Relaxed point defects in Rb2CuI3 (Pnma)

Each is one defect in a periodic cell, named by the atoms that it adds and removes. Nearby atoms may have rearranged, and its site needn't be the most stable one. Unless it was free, the lattice is the bulk crystal's, which may come from another functional.

One interstitial H atom (Cu12HI36Rb24, charge +1), loosely relaxed in r2SCAN:
73
Lattice="0 -13.9695 0 -14.0767 0 0 0 0 -14.7056" pbc="T T T"
Rb -4.58 -12.81 -14.321
Rb -4.576 -8.154 -14.344
Rb -4.601 -3.512 -14.326
I -12.164 -12.79 -13.96
I -12.125 -8.146 -13.994
I -12.172 -3.518 -13.952
I -7.911 -8.112 -12.663
I -7.9 -12.83 -12.62
I -7.913 -3.513 -12.611
Rb -0.224 -10.459 -12.109
Rb -0.25 -5.851 -12.108
Rb -0.261 -1.166 -12.135
Cu -10.453 -12.787 -11.966
Cu -10.448 -8.146 -11.976
Cu -10.458 -3.523 -11.959
I -3.848 -10.475 -11.444
I -3.888 -5.836 -11.433
I -3.899 -1.17 -11.434
I -10.915 -1.164 -10.669
I -10.891 -10.462 -10.624
I -10.913 -5.84 -10.616
Cu -3.435 -12.816 -10.105
Cu -3.422 -8.153 -10.106
Cu -3.468 -3.496 -10.095
Rb -7.227 -10.476 -9.945
Rb -7.26 -5.813 -9.904
Rb -7.254 -1.181 -9.9
I -0.919 -12.805 -9.368
I -0.939 -3.5 -9.378
I -0.905 -8.153 -9.328
I -5.137 -12.804 -8.092
I -5.133 -8.151 -8.091
I -5.147 -3.505 -8.068
Rb -11.678 -12.877 -7.917
Rb -11.681 -3.438 -7.887
Rb -11.626 -8.121 -7.748
Rb -2.522 -10.494 -6.999
Rb -2.5 -5.807 -6.987
Rb -2.519 -1.172 -7.007
I -8.989 -10.543 -6.605
I -9.02 -1.171 -6.627
I -8.977 -5.8 -6.536
I -13.229 -1.157 -5.378
I -13.189 -10.519 -5.326
I -13.173 -5.79 -5.3
Cu -10.767 -5.103 -4.882
Rb -6.772 -12.87 -4.773
Cu -10.752 -11.1 -4.813
Rb -6.711 -8.172 -4.803
Rb -6.819 -3.457 -4.746
Cu -10.744 -1.183 -4.679
I -3.184 -12.82 -4.079
I -3.161 -8.156 -4.085
I -3.214 -3.489 -4.078
H -10.435 -9.963 -3.6
I -10.204 -12.955 -3.17
I -10.132 -8.271 -3.158
I -10.218 -3.331 -3.149
Cu -3.639 -5.817 -2.751
Cu -3.625 -10.49 -2.731
Cu -3.656 -1.166 -2.73
Rb -13.919 -12.857 -2.554
Rb -13.907 -3.458 -2.566
Rb -13.934 -8.134 -2.536
I -6.184 -5.848 -2.052
I -6.167 -10.48 -2.047
I -6.181 -1.168 -1.985
I -1.922 -10.493 -0.744
I -1.956 -5.817 -0.743
I -1.962 -1.171 -0.723
Rb -9.44 -10.518 -0.175
Rb -9.481 -5.779 -0.228
Rb -9.507 -1.178 -0.177

One interstitial H atom (Cu12HI36Rb24, charge -1), relaxed in r2SCAN:
73
Lattice="0 -13.9695 0 -14.0767 0 0 0 0 -14.7056" pbc="T T T"
Rb -4.407 -12.803 -14.428
Rb -4.585 -8.158 -14.329
Rb -4.582 -3.484 -14.318
I -12.183 -8.099 -14.08
I -12.191 -3.547 -14.078
I -11.823 -12.802 -13.411
I -7.639 -12.795 -13.056
I -7.955 -8.09 -12.789
I -7.959 -3.552 -12.776
Rb -0.188 -10.422 -12.086
Cu -10.49 -7.971 -12.057
Rb -0.192 -5.824 -12.103
Cu -10.495 -3.672 -12.055
Rb -0.193 -1.213 -12.086
Cu -10.05 -12.778 -11.461
I -3.863 -10.471 -11.458
I -3.87 -1.167 -11.456
I -3.882 -5.824 -11.441
I -10.936 -5.822 -10.6
I -11.078 -9.94 -10.47
I -11.093 -1.706 -10.468
H -9.361 -12.803 -10.073
Cu -3.424 -12.803 -10.115
Rb -7.477 -10.619 -10.081
Cu -3.445 -8.164 -10.091
Cu -3.453 -3.48 -10.089
Rb -7.492 -1.014 -10.086
Rb -7.323 -5.825 -9.986
I -0.911 -12.801 -9.379
I -0.95 -8.119 -9.315
I -0.957 -3.529 -9.321
I -5.222 -8.213 -8.157
I -5.231 -3.434 -8.159
Rb -11.433 -12.805 -8.069
I -5.152 -12.811 -8.139
Rb -11.616 -8.103 -7.554
Rb -11.616 -3.546 -7.557
Rb -2.514 -10.492 -7.031
Rb -2.619 -5.82 -7.048
Rb -2.514 -1.154 -7.041
I -8.938 -10.491 -6.566
I -8.934 -5.822 -6.578
I -8.944 -1.148 -6.566
I -13.171 -10.562 -5.355
I -13.174 -1.088 -5.365
I -13.242 -5.818 -5.276
Rb -6.811 -12.81 -4.776
Rb -6.81 -8.156 -4.79
Rb -6.816 -3.48 -4.789
Cu -10.658 -10.545 -4.613
Cu -10.673 -5.823 -4.605
Cu -10.66 -1.106 -4.61
I -3.147 -12.809 -4.097
I -3.159 -8.142 -4.128
I -3.169 -3.496 -4.132
I -10.22 -8.162 -3.292
I -10.223 -3.484 -3.293
I -10.213 -12.811 -3.18
Cu -3.609 -10.471 -2.767
Cu -3.617 -5.819 -2.771
Cu -3.611 -1.176 -2.759
Rb -13.856 -8.152 -2.63
Rb -13.858 -3.485 -2.632
Rb -13.811 -12.809 -2.55
I -6.111 -10.463 -2.05
I -6.129 -5.816 -2.04
I -6.112 -1.182 -2.037
I -1.865 -10.444 -0.785
I -1.932 -5.818 -0.765
I -1.866 -1.199 -0.78
Rb -9.525 -5.819 -0.449
Rb -9.507 -10.47 -0.332
Rb -9.506 -1.169 -0.314

One interstitial H atom (Cu12HI36Rb24, atomic moments summing to 0.8 μB), loosely relaxed in r2SCAN:
73
Lattice="0 -13.9695 0 -14.0767 0 0 0 0 -14.7056" pbc="T T T"
Rb -4.488 -12.803 -14.391
Rb -4.561 -8.144 -14.351
Rb -4.559 -3.501 -14.338
I -12.174 -8.123 -14.018
I -12.168 -3.524 -14.007
I -11.884 -12.794 -13.542
I -7.84 -12.799 -12.846
I -7.935 -8.108 -12.764
I -7.942 -3.541 -12.756
Rb -0.224 -10.433 -12.115
Rb -0.237 -5.827 -12.138
Rb -0.222 -1.2 -12.117
Cu -10.458 -8.027 -12.027
Cu -10.46 -3.612 -12.004
Cu -10.199 -12.78 -11.459
I -3.873 -10.477 -11.459
I -3.885 -1.165 -11.452
I -3.88 -5.825 -11.438
I -10.976 -10.175 -10.584
I -10.937 -5.827 -10.613
I -10.978 -1.464 -10.575
H -9.458 -12.795 -10.111
Cu -3.42 -12.805 -10.121
Cu -3.421 -8.165 -10.104
Cu -3.426 -3.483 -10.104
Rb -7.322 -10.538 -9.992
Rb -7.29 -5.826 -9.957
Rb -7.334 -1.097 -9.994
I -0.899 -12.799 -9.385
I -0.916 -8.138 -9.338
I -0.923 -3.513 -9.345
I -5.134 -12.805 -8.132
I -5.173 -8.186 -8.15
I -5.177 -3.459 -8.148
Rb -11.543 -12.806 -7.834
Rb -11.617 -8.127 -7.617
Rb -11.615 -3.517 -7.633
Rb -2.502 -10.483 -7.011
Rb -2.552 -5.816 -7.035
Rb -2.5 -1.166 -7.023
I -8.946 -10.501 -6.591
I -8.952 -5.82 -6.606
I -8.954 -1.146 -6.595
I -13.169 -10.529 -5.365
I -13.173 -1.121 -5.371
I -13.218 -5.812 -5.348
Rb -6.811 -12.813 -4.763
Rb -6.823 -8.152 -4.784
Rb -6.827 -3.486 -4.779
Cu -10.658 -10.517 -4.615
Cu -10.685 -5.821 -4.629
Cu -10.662 -1.135 -4.614
I -3.166 -12.81 -4.098
I -3.173 -8.153 -4.107
I -3.178 -3.483 -4.113
I -10.233 -8.152 -3.301
I -10.234 -3.491 -3.301
I -10.231 -12.813 -3.223
Cu -3.62 -10.475 -2.764
Cu -3.616 -5.818 -2.774
Cu -3.62 -1.171 -2.753
Rb -13.852 -12.811 -2.576
Rb -13.87 -8.144 -2.626
Rb -13.875 -3.491 -2.627
I -6.126 -10.474 -2.018
I -6.129 -5.815 -2.034
I -6.129 -1.172 -2.012
I -1.892 -10.467 -0.773
I -1.923 -5.822 -0.772
I -1.891 -1.174 -0.763
Rb -9.517 -5.816 -0.457
Rb -9.492 -10.437 -0.404
Rb -9.492 -1.204 -0.384
